Relaxed structures from a DFT study of these cases:
- an O vacancy with added S near the interface of amorphous Al2O3 on bixbyite In2O3(001)
- an O vacancy near the interface of amorphous Al2O3 on bixbyite In2O3(001)

They can include metastable forms and reference structures, such as a clean host or a free molecule. Learned potentials proposed many of the starting structures, and made any amorphous part.

A periodic cell (Al44In48O137S), relaxed in r2SCAN:
230
Lattice="10.1571 0 0 0 10.1571 0 0 0 26.5713" pbc="T T T"
O 6.593 4.026 0.111
O 1.97 4.53 0.198
O 3.88 9.413 0.331
In 2.656 7.719 0.909
In 0.102 4.942 1.014
In 7.89 2.671 1.135
In 7.586 7.711 1.125
In 0.206 9.788 1.059
In 5.272 0.54 1.246
In 2.718 2.8 1.17
In 5.291 5.388 1.16
O 9.314 1.212 2.092
O 1.182 6.412 2.121
O 6.306 9.074 2.117
O 4.201 4.008 2.218
O 3.986 6.762 2.292
O 1.715 9.13 2.398
O 3.649 1.327 2.519
O 8.76 4.132 2.469
O 6.746 6.299 2.485
O 9.059 8.629 2.452
O 6.495 1.72 2.623
O 1.38 3.613 2.635
In 7.822 0.105 3.305
In 2.643 5.23 3.282
In 0.473 7.744 3.624
In 5.492 7.737 3.623
In 4.905 2.669 3.74
In 9.977 2.68 3.651
In 2.642 0.154 3.952
In 7.779 5.228 4.016
O 3.991 8.725 4.719
O 8.73 1.278 4.846
O 1.339 1.714 4.812
O 6.426 3.692 4.802
O 9.087 6.815 4.78
O 6.773 9.19 4.827
O 3.64 4.146 4.889
O 1.718 6.352 4.861
O 9.199 4.043 5.237
O 6.304 6.448 5.21
O 1.23 9.12 5.184
O 4.07 1.342 5.255
In 0.14 0.515 6.189
In 2.67 2.721 6.201
In 7.764 2.719 6.19
In 5.205 4.915 6.205
In 0.136 5.602 6.197
In 2.652 7.793 6.175
In 7.736 7.792 6.177
In 5.215 9.98 6.16
O 6.314 1.394 7.129
O 9.166 9.145 7.146
O 1.249 4.071 7.195
O 4.078 6.459 7.162
O 6.787 4.156 7.543
O 8.718 6.389 7.53
O 3.614 9.234 7.503
O 1.69 1.314 7.565
O 9.104 1.766 7.608
O 1.322 6.846 7.627
O 6.395 8.786 7.591
O 4.008 3.691 7.653
In 7.739 0.213 8.34
In 2.663 5.269 8.395
In 0.466 2.736 8.743
In 5.573 2.748 8.74
In 4.835 7.823 8.69
In 9.936 7.827 8.725
In 2.652 0.203 9.068
In 7.749 5.292 9.073
O 6.383 6.868 9.77
O 6.811 1.353 9.873
O 3.991 1.784 9.89
O 9.097 3.712 9.87
O 3.597 6.417 9.932
O 1.296 8.816 9.868
O 8.716 9.298 9.898
O 1.696 4.17 9.973
O 1.221 1.412 10.347
O 6.353 4.114 10.319
O 9.167 6.5 10.3
O 4.066 9.182 10.261
In 5.215 0.555 11.194
In 5.189 5.656 11.228
In 7.69 7.913 11.18
In 2.65 2.734 11.315
In 7.79 2.787 11.306
In 0.148 4.95 11.27
In 2.642 7.873 11.252
In 0.083 10.06 11.309
O 4.09 4.095 12.2
O 6.26 9.205 12.193
O 1.219 6.491 12.309
O 9.164 1.461 12.418
O 6.376 1.778 12.505
O 6.711 6.531 12.464
O 9.073 8.793 12.621
O 1.665 9.248 12.649
O 8.876 4.272 12.682
O 3.971 6.955 12.654
O 3.567 1.324 12.78
O 1.399 3.69 12.81
In 2.709 5.357 13.389
In 7.626 0.207 13.483
In 4.853 2.65 13.741
In 0.415 7.808 13.781
In 7.834 5.693 13.926
In 5.423 7.933 13.858
In 10.062 2.747 13.976
In 2.554 0.115 14.267
S 6.812 3.722 14.675
O 7.041 8.89 14.805
O 3.821 4.442 14.917
O 9.015 6.965 14.959
O 4.23 9.307 14.962
O 1.172 1.428 15.135
O 8.832 0.862 15.2
O 6.133 1.312 15.225
O 2.016 6.322 15.226
O 5.907 6.4 15.204
O 1.151 8.898 15.457
O 9.213 3.406 15.797
Al 5.353 4.9 15.799
Al 7.747 2.077 15.901
Al 8.026 8.114 15.97
Al 0.069 0.121 16.149
Al 4.908 0.379 16.064
O 3.507 1.453 16.284
Al 2.824 5.001 16.356
O 1.457 3.919 16.48
Al 1.617 7.328 16.684
Al 1.931 2.16 16.791
Al 9.906 4.671 16.981
O 9.173 9.028 16.975
O 4.585 4.187 17.184
O 0.138 6.46 17.3
O 7.068 7.599 17.335
O 8.007 4.898 17.463
O 5.671 9.987 17.526
O 0.7 1.056 17.575
O 7.459 2.058 17.634
O 2.956 6.264 17.602
O 1.423 8.545 18.018
Al 7.527 6.278 18.373
Al 9.839 8.088 18.408
O 2.464 2.824 18.537
Al 5.903 8.41 18.451
Al 4.195 3.227 18.586
Al 8.1 3.462 18.551
O 9.88 3.857 18.642
Al 6.576 0.855 18.72
O 4.219 8.172 18.912
O 5.984 6.44 19.192
Al 0.775 0.654 19.317
Al 3.819 6.382 19.291
Al 2.617 8.716 19.279
O 5.039 1.814 19.387
O 8.77 6.986 19.475
Al 1.185 3.504 19.61
O 6.86 9.404 19.564
O 6.868 3.896 19.697
O 4.209 4.568 19.73
O 9.756 9.49 19.675
O 2.489 0.239 19.765
O 7.735 1.439 20.076
O 2.222 7.226 20.119
O 0.381 2.066 20.324
Al 5.913 5.268 20.596
O 1.878 4.692 20.729
Al 8.231 9.842 20.69
Al 3.962 0.986 20.771
Al 6.505 2.552 20.931
O 4.431 6.362 21.185
Al 8.504 6.812 21.261
O 3.108 2.4 21.537
Al 3.645 4.194 21.526
Al 1.566 6.31 21.458
O 5.57 1.191 21.744
Al 9.336 2.245 21.678
O 7.269 5.689 21.694
O 5.456 3.914 21.796
O 7.844 8.387 21.818
O 3.758 9.465 21.78
O 10.012 6.156 21.957
O 9.136 0.515 22.09
O 7.811 2.986 22.084
Al 4.025 7.71 22.219
O 0.242 3.373 22.61
O 2.382 7.279 22.755
O 1.484 0.912 22.965
Al 1.927 2.775 22.953
Al 6.924 4.227 23.074
O 2.878 4.412 23.136
Al 2.938 10.119 23.192
Al 0.007 0.022 23.428
Al 9.957 4.963 23.373
Al 6.929 8.291 23.375
Al 5.72 1.165 23.492
O 5.214 7.742 23.541
O 0.118 8.506 23.933
O 6.883 10.005 24.015
O 4.094 0.896 24.123
O 8.428 4.676 24.131
O 6.175 2.709 24.163
O 6.106 5.37 24.16
O 7.949 7.348 24.43
O 0.901 5.815 24.492
Al 1.756 7.613 24.484
O 2.516 9.268 24.622
O 1.722 2.974 24.724
O 9.494 0.992 24.812
Al 4.863 6.368 24.906
Al 2.446 4.761 25.034
Al 7.49 5.756 25.263
Al 7.916 0.325 25.398
O 3.154 6.759 25.352
Al 9.448 7.74 25.389
Al 0.468 2.163 25.622
Al 5.354 3.222 25.629
O 4.237 4.599 25.609
Al 3.221 0.41 25.742
O 6.061 6.747 26.28
O 0.883 8.018 26.299
O 8.609 9.112 26.309
O 4.247 1.957 26.43
O 6.937 1.168 26.525
O 8.808 6.307 26.522
O 1.591 1.069 26.566
O 9.599 3.175 26.565

A periodic cell (Al44In48O137S, charge +2), relaxed in HSE06:
230
Lattice="10.1571 0 0 0 10.1571 0 0 0 26.5713" pbc="T T T"
O 9.611 3.263 0.004
O 8.827 6.375 0.004
O 6.461 4.034 0.163
O 1.976 4.5 0.301
O 3.889 9.515 0.376
In 2.701 7.816 0.973
In 7.887 2.724 1.123
In 0.104 4.974 1.115
In 0.226 9.873 1.084
In 7.629 7.789 1.162
In 5.313 0.605 1.252
In 2.724 2.796 1.274
In 5.381 5.463 1.3
O 9.326 1.276 2.103
O 6.328 9.126 2.136
O 4.207 4.072 2.248
O 1.215 6.46 2.15
O 4.023 6.824 2.348
O 1.726 9.204 2.42
O 8.746 4.162 2.491
O 6.814 6.382 2.542
O 9.088 8.701 2.483
O 3.682 1.364 2.561
O 6.511 1.767 2.633
O 1.381 3.662 2.703
In 7.835 0.159 3.32
In 2.664 5.278 3.318
In 0.489 7.791 3.643
In 9.979 2.707 3.683
In 5.527 7.804 3.668
In 4.928 2.71 3.763
In 2.668 0.189 3.991
In 7.8 5.26 4.063
O 1.35 1.73 4.83
O 6.441 3.724 4.827
O 9.113 6.844 4.802
O 4.013 8.767 4.761
O 8.744 1.308 4.865
O 3.663 4.175 4.911
O 1.734 6.392 4.882
O 6.796 9.232 4.853
O 6.322 6.479 5.238
O 1.254 9.143 5.205
O 4.097 1.378 5.279
O 9.201 4.068 5.264
In 0.151 0.527 6.195
In 2.682 2.747 6.202
In 7.767 2.733 6.206
In 5.215 4.943 6.22
In 0.156 5.629 6.201
In 2.67 7.818 6.193
In 7.757 7.818 6.189
In 5.232 10.01 6.182
O 6.329 1.406 7.17
O 1.265 4.096 7.181
O 4.093 6.481 7.186
O 9.184 9.159 7.17
O 8.73 6.406 7.549
O 3.64 9.246 7.537
O 1.703 1.331 7.569
O 9.101 1.761 7.614
O 6.779 4.161 7.557
O 1.336 6.864 7.643
O 6.411 8.799 7.607
O 4.008 3.713 7.672
In 7.75 0.209 8.354
In 2.674 5.293 8.394
In 5.554 2.75 8.741
In 0.464 2.757 8.693
In 4.86 7.843 8.695
In 9.947 7.829 8.728
In 2.672 0.213 9.062
In 7.751 5.289 9.058
O 9.085 3.699 9.835
O 6.407 6.894 9.819
O 6.785 1.32 9.906
O 3.998 1.769 9.917
O 1.666 4.189 9.934
O 3.623 6.451 9.939
O 1.323 8.82 9.884
O 8.713 9.274 9.918
O 1.206 1.411 10.311
O 6.34 4.121 10.313
O 9.165 6.485 10.312
O 4.1 9.194 10.307
In 2.593 2.741 11.233
In 7.755 2.741 11.233
In 0.104 4.918 11.238
In 5.229 5.713 11.21
In 7.735 7.857 11.226
In 5.218 0.545 11.253
In 2.683 7.877 11.252
In 0.111 10.051 11.255
O 4.013 4.181 12.028
O 1.212 6.495 12.259
O 6.311 9.179 12.316
O 9.179 1.434 12.394
O 6.366 1.782 12.566
O 8.716 4.152 12.57
O 6.766 6.477 12.588
O 9.112 8.825 12.601
O 1.31 3.692 12.716
O 4.01 6.961 12.708
O 1.696 9.241 12.674
O 3.571 1.406 12.786
In 2.648 5.365 13.326
In 7.748 0.176 13.405
In 4.768 2.953 13.525
In 0.436 7.802 13.731
In 9.989 2.75 13.915
In 5.551 7.816 13.885
In 7.911 5.382 14.014
In 2.62 0.144 14.204
O 8.932 7.03 14.725
O 3.712 4.329 14.753
O 4.286 9.25 14.933
O 1.151 1.406 15.086
S 6.58 2.882 15.135
O 7.076 9.036 15.085
O 8.822 0.83 15.227
O 9.254 4.209 15.235
O 6.176 5.883 15.163
O 1.953 6.293 15.196
O 6.16 1.307 15.427
O 1.101 8.842 15.502
Al 8.098 7.893 15.981
Al 0.112 0.116 16.077
Al 4.78 0.232 16.179
Al 2.903 4.92 16.206
O 3.453 1.305 16.348
Al 7.516 0.371 16.387
O 1.485 3.843 16.385
Al 5.901 4.679 16.397
Al 1.49 7.3 16.637
Al 10.084 4.746 16.673
Al 1.91 2.09 16.759
O 8.986 9.151 16.977
O 10.031 6.518 17.116
O 4.442 4.142 17.198
O 7.373 4.761 17.412
O 7.104 7.444 17.354
O 6.009 9.942 17.372
O 0.707 0.967 17.542
O 2.669 6.116 17.544
O 7.544 1.712 17.679
O 1.333 8.37 18.125
O 9.65 3.842 18.206
Al 7.935 3.304 18.345
O 2.338 2.769 18.478
Al 7.568 6.173 18.476
Al 9.736 8.135 18.459
O 4.208 8.443 18.535
Al 4.061 3.148 18.633
Al 5.908 8.209 18.566
Al 6.511 0.782 18.891
Al 0.744 0.619 19.312
O 4.92 1.699 19.32
Al 0.9 3.507 19.295
Al 2.818 5.799 19.257
Al 2.692 8.662 19.267
O 6.126 6.533 19.388
O 8.848 6.907 19.502
O 6.8 9.326 19.623
O 6.878 3.787 19.677
O 9.666 9.505 19.656
O 2.41 0.178 19.822
O 4.017 4.524 19.76
O 1.43 4.991 20.005
O 0.213 2.117 20.146
O 7.663 1.35 20.213
O 2.458 7.215 20.295
Al 5.96 5.379 20.729
Al 3.925 0.964 20.821
Al 8.205 9.794 20.764
Al 6.543 2.562 21.016
Al 8.598 6.78 21.333
Al 9.276 2.207 21.62
O 3.152 2.476 21.557
Al 3.839 4.246 21.587
O 4.516 6.138 21.554
O 7.404 5.608 21.73
Al 1.673 6.198 21.674
O 5.529 1.23 21.759
O 5.545 3.898 21.809
O 3.79 9.471 21.808
O 7.865 8.342 21.854
O 9.216 0.484 22.073
O 10.091 6.168 22.058
O 7.808 2.924 22.182
Al 4.047 7.677 22.258
O 0.159 3.376 22.478
O 2.405 4.695 22.486
Al 1.827 2.844 22.791
O 2.415 7.379 22.866
O 1.535 0.971 22.957
Al 7.019 4.219 23.165
Al 2.977 10.138 23.232
Al 10.031 4.94 23.431
Al 6.948 8.328 23.431
Al 0.063 0.077 23.461
Al 5.745 1.201 23.512
O 5.235 7.794 23.599
O 0.146 8.572 23.99
O 6.936 10.061 24.009
O 4.132 0.928 24.153
O 6.185 2.748 24.192
O 8.5 4.697 24.205
O 6.19 5.415 24.187
O 7.984 7.413 24.483
O 1.658 3.225 24.561
O 0.928 5.885 24.568
Al 1.785 7.714 24.575
O 2.515 9.365 24.689
O 9.538 1.088 24.806
Al 4.876 6.375 24.911
O 4.119 4.597 25.209
Al 2.354 4.915 25.229
Al 7.538 5.835 25.291
Al 7.967 0.396 25.4
Al 9.482 7.812 25.44
O 3.168 6.817 25.492
Al 0.505 2.309 25.587
Al 5.274 3.297 25.594
Al 3.246 0.503 25.774
O 6.055 6.732 26.317
O 8.648 9.191 26.336
O 0.911 8.099 26.356
O 1.62 1.22 26.535
O 6.973 1.203 26.537
O 4.234 2.042 26.45

A periodic cell (Al44In48O137S, charge +2), relaxed in HSE06:
230
Lattice="10.1571 0 0 0 10.1571 0 0 0 26.5713" pbc="T T T"
O 9.61 3.264 -0.002
O 6.464 4.035 0.157
O 1.975 4.499 0.29
O 3.888 9.509 0.366
In 2.696 7.817 0.972
In 7.888 2.725 1.124
In 0.107 4.972 1.119
In 0.226 9.877 1.087
In 7.633 7.789 1.164
In 5.31 0.604 1.251
In 2.727 2.799 1.271
In 5.384 5.465 1.299
O 9.327 1.281 2.101
O 1.215 6.464 2.148
O 6.329 9.128 2.131
O 4.207 4.075 2.243
O 4.023 6.827 2.34
O 1.726 9.208 2.418
O 8.745 4.166 2.49
O 6.814 6.386 2.539
O 9.089 8.705 2.481
O 3.682 1.366 2.558
O 6.509 1.769 2.628
O 1.38 3.667 2.696
In 7.835 0.166 3.322
In 2.664 5.283 3.321
In 0.491 7.797 3.647
In 9.979 2.715 3.688
In 5.527 7.811 3.669
In 4.928 2.716 3.765
In 2.667 0.197 3.995
In 7.801 5.268 4.066
O 1.351 1.741 4.833
O 6.441 3.733 4.824
O 9.112 6.854 4.803
O 4.011 8.775 4.76
O 8.744 1.318 4.865
O 3.663 4.183 4.909
O 1.734 6.401 4.883
O 6.794 9.241 4.85
O 6.323 6.489 5.236
O 1.253 9.153 5.204
O 4.096 1.387 5.278
O 9.204 4.079 5.265
In 0.151 0.538 6.202
In 7.766 2.746 6.212
In 2.683 2.758 6.21
In 5.214 4.955 6.224
In 0.155 5.642 6.21
In 2.669 7.827 6.2
In 7.758 7.832 6.193
In 5.231 10.021 6.187
O 6.327 1.42 7.174
O 1.266 4.109 7.189
O 4.092 6.494 7.191
O 9.184 9.171 7.176
O 8.73 6.422 7.55
O 3.636 9.26 7.537
O 1.702 1.343 7.574
O 9.1 1.773 7.616
O 6.781 4.178 7.554
O 1.334 6.878 7.649
O 6.409 8.812 7.605
O 4.007 3.728 7.672
In 7.748 0.223 8.363
In 2.673 5.306 8.409
In 0.462 2.77 8.699
In 5.553 2.769 8.747
In 9.947 7.843 8.743
In 4.858 7.859 8.704
In 2.67 0.224 9.07
In 7.746 5.317 9.062
O 9.086 3.724 9.83
O 6.406 6.925 9.829
O 6.784 1.338 9.912
O 3.989 1.79 9.916
O 1.662 4.197 9.949
O 3.623 6.466 9.948
O 1.325 8.833 9.905
O 8.713 9.291 9.924
O 1.194 1.418 10.316
O 6.334 4.154 10.298
O 9.164 6.502 10.318
O 4.106 9.214 10.307
In 2.579 2.738 11.246
In 7.762 2.778 11.225
In 5.23 5.73 11.223
In 7.73 7.885 11.242
In 5.214 0.58 11.263
In 0.104 4.931 11.253
In 2.696 7.9 11.272
In 0.112 10.06 11.279
O 3.998 4.186 12.036
O 1.221 6.501 12.258
O 9.168 1.448 12.397
O 6.298 9.239 12.35
O 6.341 1.926 12.539
O 8.733 4.157 12.574
O 6.78 6.49 12.587
O 9.106 8.837 12.603
O 4.024 6.978 12.715
O 1.718 9.244 12.722
O 3.573 1.345 12.771
O 1.322 3.675 12.755
In 2.654 5.378 13.331
In 7.731 0.235 13.433
In 4.745 2.929 13.51
In 0.424 7.816 13.721
In 5.578 7.804 13.926
In 10.04 2.661 13.96
In 7.918 5.35 14.016
In 2.73 0.089 14.272
O 8.971 6.972 14.738
O 3.806 4.45 14.771
O 1.272 1.374 15.13
O 6.854 1.521 15.133
O 6.216 5.923 15.148
O 4.243 9.045 15.122
O 7.116 9.003 15.065
O 9.021 0.649 15.194
O 1.86 6.194 15.2
O 9.175 4.068 15.268
O 1.156 8.756 15.531
S 5.664 2.43 15.66
Al 8.109 7.86 15.964
Al 0.2 0.012 16.129
Al 2.884 4.909 16.199
Al 7.581 0.379 16.311
Al 5.86 4.645 16.279
O 1.499 3.782 16.392
Al 10.081 4.681 16.642
Al 1.44 7.234 16.621
O 3.298 0.926 16.65
Al 4.395 9.764 16.744
Al 1.903 2.007 16.827
O 9.019 9.059 17.003
O 10.022 6.437 17.133
O 4.396 4.182 17.206
O 7.319 4.711 17.344
O 7.089 7.413 17.339
O 6.074 9.985 17.299
O 2.688 6.138 17.525
O 0.651 0.94 17.595
O 7.633 1.675 17.676
O 1.304 8.32 18.126
O 9.646 3.833 18.21
O 4.196 8.627 18.205
Al 7.936 3.291 18.292
Al 7.502 6.103 18.445
O 2.339 2.772 18.51
Al 9.702 8.087 18.463
Al 5.954 8.2 18.526
Al 4.073 3.133 18.621
Al 6.548 0.786 18.84
Al 2.841 5.753 19.219
Al 2.686 8.655 19.183
Al 0.72 0.587 19.347
O 4.942 1.69 19.316
Al 0.889 3.507 19.303
O 6.037 6.539 19.346
O 8.776 6.868 19.482
O 6.898 3.796 19.646
O 6.732 9.326 19.625
O 9.649 9.455 19.685
O 2.419 0.139 19.8
O 4.032 4.503 19.768
O 1.431 5.019 19.991
O 7.663 1.327 20.206
O 0.227 2.107 20.167
O 2.621 7.217 20.22
Al 5.939 5.373 20.718
Al 3.955 0.964 20.826
Al 8.184 9.787 20.773
Al 6.556 2.555 20.991
Al 8.586 6.773 21.314
Al 9.283 2.201 21.627
O 3.163 2.46 21.564
Al 3.85 4.228 21.598
O 4.526 6.111 21.588
Al 1.687 6.179 21.636
O 7.388 5.608 21.704
O 5.547 1.228 21.758
O 5.557 3.88 21.79
O 7.844 8.333 21.845
O 3.81 9.47 21.796
O 10.096 6.169 22.021
O 9.207 0.477 22.077
O 7.814 2.927 22.163
Al 4.048 7.669 22.249
O 0.163 3.377 22.474
O 2.402 4.684 22.465
Al 1.828 2.833 22.79
O 2.397 7.384 22.814
O 1.533 0.961 22.943
Al 7.019 4.215 23.152
Al 2.982 10.136 23.218
Al 10.033 4.947 23.41
Al 6.941 8.326 23.432
Al 0.063 0.07 23.46
Al 5.75 1.2 23.511
O 5.228 7.795 23.594
O 0.144 8.564 23.982
O 6.938 10.059 24.008
O 4.132 0.927 24.143
O 6.191 2.749 24.185
O 8.502 4.705 24.184
O 6.193 5.415 24.173
O 0.934 5.882 24.543
O 7.984 7.414 24.478
O 1.666 3.217 24.555
Al 1.782 7.705 24.551
O 2.52 9.354 24.668
O 9.541 1.087 24.8
Al 4.877 6.366 24.901
O 4.123 4.588 25.198
Al 2.359 4.915 25.221
Al 7.538 5.833 25.284
Al 7.969 0.397 25.4
Al 9.482 7.812 25.44
O 3.164 6.805 25.458
Al 0.508 2.31 25.585
Al 5.279 3.291 25.592
Al 3.245 0.497 25.765
O 6.053 6.727 26.307
O 0.916 8.095 26.344
O 8.651 9.192 26.334
O 4.235 2.037 26.444
O 1.621 1.216 26.526
O 6.973 1.206 26.532
O 8.828 6.375 26.568

A periodic cell (Al44In48O137S, charge +1, net moment 1 μB), relaxed in HSE06:
230
Lattice="10.1571 0 0 0 10.1571 0 0 0 26.5713" pbc="T T T"
O 9.613 3.253 0.005
O 6.45 4.012 0.187
O 1.979 4.498 0.294
O 3.891 9.511 0.373
In 2.703 7.811 0.971
In 7.889 2.713 1.13
In 0.107 4.964 1.116
In 0.23 9.871 1.086
In 7.631 7.784 1.16
In 5.313 0.598 1.255
In 2.727 2.792 1.27
In 5.383 5.457 1.3
O 9.328 1.268 2.106
O 1.215 6.453 2.148
O 6.328 9.117 2.135
O 4.204 4.066 2.251
O 4.024 6.816 2.341
O 1.726 9.195 2.419
O 8.747 4.155 2.49
O 6.817 6.375 2.54
O 9.089 8.694 2.482
O 3.679 1.356 2.561
O 6.509 1.754 2.638
O 1.378 3.653 2.696
In 7.833 0.147 3.328
In 2.663 5.266 3.323
In 0.486 7.779 3.649
In 9.981 2.696 3.691
In 5.528 7.794 3.672
In 4.923 2.698 3.771
In 2.667 0.176 3.998
In 7.797 5.248 4.067
O 1.349 1.718 4.834
O 6.441 3.71 4.823
O 9.109 6.831 4.801
O 4.006 8.749 4.757
O 8.745 1.296 4.865
O 3.658 4.157 4.914
O 1.728 6.377 4.88
O 6.791 9.215 4.853
O 6.316 6.463 5.236
O 1.25 9.13 5.203
O 4.093 1.359 5.28
O 9.202 4.054 5.261
In 0.148 0.513 6.208
In 2.68 2.726 6.22
In 7.768 2.719 6.216
In 5.213 4.925 6.231
In 0.152 5.611 6.214
In 2.664 7.798 6.203
In 7.749 7.802 6.2
In 5.222 9.988 6.197
O 6.329 1.387 7.161
O 1.259 4.071 7.194
O 4.082 6.458 7.186
O 9.175 9.142 7.167
O 6.781 4.143 7.548
O 8.722 6.384 7.541
O 3.627 9.225 7.533
O 1.699 1.306 7.577
O 9.104 1.745 7.617
O 1.326 6.84 7.641
O 6.397 8.779 7.612
O 4.012 3.689 7.671
In 7.743 0.196 8.367
In 2.667 5.263 8.41
In 0.47 2.726 8.731
In 4.841 7.814 8.717
In 9.934 7.809 8.739
In 5.556 2.724 8.751
In 2.648 0.178 9.082
In 7.749 5.269 9.067
O 9.088 3.682 9.841
O 6.384 6.844 9.801
O 6.783 1.312 9.903
O 3.989 1.739 9.905
O 3.605 6.405 9.945
O 1.301 8.785 9.888
O 8.703 9.254 9.913
O 1.685 4.146 9.958
O 1.203 1.382 10.34
O 6.344 4.093 10.291
O 9.161 6.47 10.303
O 4.057 9.159 10.295
In 0.126 4.914 11.245
In 5.205 5.63 11.231
In 7.686 7.842 11.211
In 5.186 0.527 11.251
In 2.633 2.693 11.295
In 7.752 2.748 11.262
In 2.652 7.838 11.276
In 0.085 10.023 11.287
O 4.088 4.054 12.124
O 6.254 9.152 12.223
O 1.212 6.447 12.313
O 9.137 1.403 12.423
O 6.359 1.785 12.546
O 6.736 6.444 12.543
O 8.765 4.188 12.571
O 9.059 8.786 12.602
O 1.344 3.661 12.736
O 3.989 6.889 12.669
O 1.638 9.202 12.667
O 3.532 1.302 12.809
In 7.647 0.13 13.409
In 2.709 5.279 13.35
In 4.824 2.703 13.731
In 0.375 7.769 13.749
In 9.985 2.753 13.88
In 5.456 7.778 13.91
In 7.863 5.47 13.996
In 2.518 0.076 14.271
O 3.825 4.237 14.789
O 8.908 7.031 14.842
O 6.93 8.945 14.898
S 7.035 3.301 15.013
O 4.092 9.038 15.008
O 5.674 1.219 15.118
O 0.99 1.383 15.095
O 6.089 6.143 15.221
O 2.067 6.235 15.206
O 8.632 0.765 15.322
O 9.315 4.218 15.255
O 1.097 8.837 15.474
Al 7.968 8.049 15.966
Al 4.672 0.108 16.133
Al 10.128 0.065 16.136
Al 7.118 1.104 16.173
Al 2.989 4.885 16.217
O 3.273 1.125 16.332
Al 5.953 4.808 16.322
O 1.539 3.826 16.385
Al 1.598 7.297 16.614
Al 0.004 4.751 16.702
Al 1.84 2.045 16.751
O 9.127 8.958 16.991
O 4.564 4.109 17.18
O 0.076 6.454 17.191
O 6.039 0.014 17.273
O 7.386 4.907 17.434
O 7.033 7.562 17.383
O 2.818 6.116 17.541
O 0.626 0.975 17.569
O 7.394 1.999 17.682
O 1.435 8.375 18.111
O 9.678 3.863 18.23
Al 7.932 3.49 18.39
Al 9.837 8.078 18.413
O 2.369 2.773 18.467
Al 7.537 6.304 18.479
O 4.251 8.607 18.489
Al 4.098 3.166 18.613
Al 5.913 8.271 18.607
Al 6.536 0.858 18.831
Al 2.873 5.809 19.249
Al 0.751 0.614 19.32
Al 0.942 3.514 19.298
Al 2.741 8.704 19.258
O 4.957 1.754 19.359
O 6.127 6.624 19.459
O 8.868 6.916 19.491
O 6.799 9.418 19.603
O 6.896 3.907 19.744
O 9.712 9.471 19.66
O 2.429 0.204 19.838
O 4.051 4.527 19.763
O 1.474 5.014 20.003
O 7.718 1.415 20.166
O 0.264 2.128 20.163
O 2.55 7.236 20.287
Al 5.996 5.386 20.743
Al 8.232 9.816 20.717
Al 3.955 0.984 20.814
Al 6.554 2.579 21.006
Al 8.615 6.801 21.316
Al 9.282 2.221 21.592
O 3.178 2.482 21.577
Al 3.863 4.256 21.595
O 4.535 6.119 21.582
Al 1.698 6.197 21.646
O 5.566 1.231 21.758
O 5.565 3.899 21.839
O 7.42 5.645 21.773
O 7.873 8.366 21.825
O 3.816 9.477 21.806
O 10.113 6.183 22.038
O 9.22 0.499 22.055
O 7.82 2.93 22.183
Al 4.056 7.676 22.243
O 0.166 3.388 22.469
O 2.415 4.699 22.486
Al 1.835 2.851 22.782
O 2.422 7.383 22.851
O 1.543 0.976 22.959
Al 7.033 4.222 23.167
Al 2.991 10.148 23.22
Al 0.064 0.087 23.442
Al 10.042 4.955 23.41
Al 6.961 8.334 23.404
Al 5.763 1.206 23.508
O 5.25 7.791 23.589
O 0.156 8.584 23.983
O 6.947 10.06 24.006
O 4.147 0.932 24.149
O 6.208 2.743 24.207
O 8.52 4.707 24.204
O 6.203 5.406 24.204
O 7.997 7.425 24.469
O 1.662 3.227 24.557
O 0.936 5.894 24.56
Al 1.798 7.716 24.558
O 2.534 9.363 24.675
O 9.54 1.09 24.797
Al 4.888 6.376 24.905
O 4.125 4.594 25.209
Al 2.359 4.915 25.221
Al 7.559 5.851 25.277
Al 7.973 0.394 25.397
Al 9.495 7.821 25.432
O 3.178 6.816 25.482
Al 0.509 2.309 25.578
Al 5.279 3.293 25.595
Al 3.254 0.5 25.766
O 6.066 6.732 26.318
O 0.923 8.103 26.348
O 8.659 9.191 26.334
O 4.237 2.036 26.45
O 1.624 1.218 26.526
O 6.981 1.189 26.544
O 8.837 6.381 26.567
